Relaxed structures: I41/amd YSi2(001) on Cmcm Sr2Ta2O7(010)

3 cells of YSi2(001) on 2 of Sr2Ta2O7(010), with [010] along [100]; the film is strained by +0.1% and −4.0% in the plane and +2.8% along its normal. The learned potential PET-MAD placed the film on the substrate, for up to three pairs of terminations. DFT then relaxed up to 6 Å on each side of the interface, with the rest of the substrate held and the rest of the film rigid, and the same atoms of each slab alone.

The interface (56 O, 24 Si, 16 Sr, 16 Ta and 12 Y atoms), relaxed in r2SCAN+rVV10:
124
Lattice="3.9549 0 0 0 11.3787 0 0 0 53.76" pbc="T T F"
O 1.979 2.858 6.718
O 1.978 5.657 6.73
O 1.979 8.547 6.718
O 1.978 11.347 6.73
Sr 0 4.257 7.223
Sr 0 9.946 7.223
Ta 1.979 1.418 7.837
Ta 1.979 7.107 7.837
O 0 1.422 8.2
O 0 7.112 8.2
O 1.977 0.03 9.567
O 1.975 2.824 9.559
O 1.977 5.72 9.567
O 1.975 8.513 9.559
Sr 0.005 1.424 10.803
Ta 1.982 4.268 10.791
Sr 0.005 7.113 10.803
Ta 1.982 9.958 10.791
O 0 4.267 11
O 0 9.956 11
O 1.977 0 12.281
O 1.977 2.845 12.281
O 1.977 5.689 12.281
O 1.977 8.534 12.281
O 0 1.422 13.562
O 0 7.112 13.562
Sr 0 4.267 13.736
Sr 0 9.956 13.736
Ta 1.977 1.422 13.778
Ta 1.977 7.112 13.778
O 1.977 2.893 14.986
O 1.977 5.641 14.986
O 1.977 8.582 14.986
O 1.977 11.331 14.986
O 0 4.267 16.345
O 0 9.956 16.345
Ta 1.977 4.267 16.632
Ta 1.977 9.956 16.632
O 1.977 2.907 17.903
O 1.977 5.627 17.903
O 1.977 8.596 17.903
O 1.977 11.317 17.903
Sr 0 1.422 18.069
Sr 0 7.112 18.069
Sr 1.977 4.267 20.085
Sr 1.977 9.956 20.085
O 0 0.062 20.251
O 0 2.783 20.251
O 0 5.751 20.251
O 0 8.472 20.251
Ta 0 1.422 21.523
Ta 0 7.112 21.523
O 1.977 1.422 21.809
O 1.977 7.112 21.809
O 0 0.048 23.169
O 0 2.796 23.169
O 0 5.737 23.169
O 0 8.486 23.169
Sr 1.977 1.422 24.419
Ta 0 4.267 24.377
Sr 1.977 7.112 24.419
Ta 0 9.956 24.377
O 1.977 4.267 24.592
O 1.977 9.956 24.592
O 0 0 25.873
O 0 2.845 25.873
O 0 5.689 25.873
O 0 8.534 25.873
O 1.977 1.423 27.159
O 1.978 7.112 27.208
Ta 0 1.423 27.338
Sr 1.977 4.293 27.32
Ta 0 7.112 27.343
Sr 1.977 9.931 27.32
O 0 0.021 28.628
O 0 2.822 28.63
O 0 5.583 28.568
O 0 8.639 28.571
O 1.978 4.11 29.971
O 1.978 10.115 29.971
Ta 0 4.334 30.186
Ta 0 9.892 30.185
Sr 1.978 1.426 30.806
O 0 5.706 31.348
O 0 8.525 31.354
O 0 2.862 31.543
O 0 11.37 31.537
Sr 1.978 7.115 31.691
Si 0.001 0.084 33.303
Si 0 2.768 33.312
Si 0 7.098 34.192
Y 1.978 1.406 35.128
Y 1.978 5.128 35.198
Y 1.978 9.057 35.216
Si 0 3.251 36.185
Si 0 10.938 36.187
Si 0 7.094 36.453
Si 0.001 1.406 37.624
Si 0.001 5.108 37.638
Si 0.001 9.081 37.641
Y 1.979 7.094 38.839
Y 1.979 3.29 38.856
Y 1.979 10.899 38.857
Si 0.002 1.405 40.038
Si 0.002 5.198 40.038
Si 0.002 8.991 40.038
Si 1.98 1.405 41.299
Si 1.98 5.198 41.299
Si 1.98 8.991 41.299
Y 0.003 3.301 42.459
Y 0.003 7.094 42.459
Y 0.003 10.887 42.459
Si 1.983 1.404 43.639
Si 1.983 5.197 43.639
Si 1.983 8.989 43.639
Si 1.982 3.3 44.971
Si 1.982 7.092 44.971
Si 1.982 10.885 44.971
Y 0.007 1.402 46.126
Y 0.007 5.195 46.126
Y 0.007 8.988 46.126
Si 1.982 3.295 47.273
Si 1.982 7.088 47.273
Si 1.982 10.881 47.273

The strained slab of I41/amd YSi2(001) alone (24 Si and 12 Y atoms), relaxed in r2SCAN+rVV10:
36
Lattice="3.9549 0 0 0 11.3787 0 0 0 26.88" pbc="T T F"
Si 0.005 3.322 6.768
Si 0.005 7.115 6.768
Si 0.005 10.908 6.768
Y 1.983 1.426 7.913
Y 1.983 5.219 7.913
Y 1.983 9.011 7.913
Si 0.005 3.322 9.059
Si 0.005 7.115 9.059
Si 0.005 10.908 9.059
Si 0.006 1.426 10.408
Si 0.006 5.219 10.408
Si 0.006 9.012 10.408
Y 1.984 3.323 11.61
Y 1.984 7.116 11.61
Y 1.984 10.909 11.61
Si 0.007 1.427 12.804
Si 0.007 5.22 12.804
Si 0.007 9.012 12.804
Si 1.984 1.427 14.065
Si 1.984 5.22 14.065
Si 1.984 9.013 14.065
Y 0.008 3.323 15.224
Y 0.008 7.116 15.224
Y 0.008 10.909 15.224
Si 1.988 1.425 16.405
Si 1.988 5.218 16.405
Si 1.988 9.011 16.405
Si 1.987 3.321 17.737
Si 1.987 7.114 17.737
Si 1.987 10.907 17.737
Y 0.011 1.424 18.891
Y 0.011 5.217 18.891
Y 0.011 9.01 18.891
Si 1.987 3.317 20.038
Si 1.987 7.11 20.038
Si 1.987 10.902 20.038
